Relaxed crystal structures

CaCd2 (Fd-3m), relaxed in PBE:
{"group": "Fd-3m", "origin": 2, "cell": {"a": 8.537}, "sites": [["Ca", "8a", 0.125, 0.125, 0.125], ["Cd", "16d", 0.5, 0.5, 0.5]]}

BaAu2 (Fd-3m), relaxed in PBE:
{"group": "Fd-3m", "origin": 2, "cell": {"a": 8.514}, "sites": [["Ba", "8a", 0.125, 0.125, 0.125], ["Au", "16d", 0.5, 0.5, 0.5]]}

SrAg2 (Fd-3m), relaxed in PBE:
{"group": "Fd-3m", "origin": 2, "cell": {"a": 8.439}, "sites": [["Sr", "8a", 0.125, 0.125, 0.125], ["Ag", "16d", 0.5, 0.5, 0.5]]}

BaAg2 (Fd-3m), relaxed in PBE:
{"group": "Fd-3m", "origin": 2, "cell": {"a": 8.64}, "sites": [["Ba", "8a", 0.125, 0.125, 0.125], ["Ag", "16d", 0.5, 0.5, 0.5]]}

KAu2 (Fd-3m), relaxed in PBE:
{"group": "Fd-3m", "origin": 2, "cell": {"a": 8.241}, "sites": [["K", "8a", 0.125, 0.125, 0.125], ["Au", "16d", 0.5, 0.5, 0.5]]}

RbAu2 (Fd-3m), relaxed in PBE:
{"group": "Fd-3m", "origin": 2, "cell": {"a": 8.416}, "sites": [["Rb", "8a", 0.125, 0.125, 0.125], ["Au", "16d", 0.5, 0.5, 0.5]]}

SmCd2 (Fd-3m), relaxed in PBE:
{"group": "Fd-3m", "origin": 2, "cell": {"a": 8.445}, "sites": [["Sm", "8a", 0.125, 0.125, 0.125], ["Cd", "16d", 0.5, 0.5, 0.5]]}

NdCd2 (Fd-3m), relaxed in PBE:
{"group": "Fd-3m", "origin": 2, "cell": {"a": 8.503}, "sites": [["Nd", "8a", 0.125, 0.125, 0.125], ["Cd", "16d", 0.5, 0.5, 0.5]]}

CaHg2 (Fd-3m), relaxed in PBE:
{"group": "Fd-3m", "origin": 2, "cell": {"a": 8.595}, "sites": [["Ca", "8a", 0.125, 0.125, 0.125], ["Hg", "16d", 0.5, 0.5, 0.5]]}

PrCd2 (Fd-3m), relaxed in PBE:
{"group": "Fd-3m", "origin": 2, "cell": {"a": 8.539}, "sites": [["Pr", "8a", 0.125, 0.125, 0.125], ["Cd", "16d", 0.5, 0.5, 0.5]]}
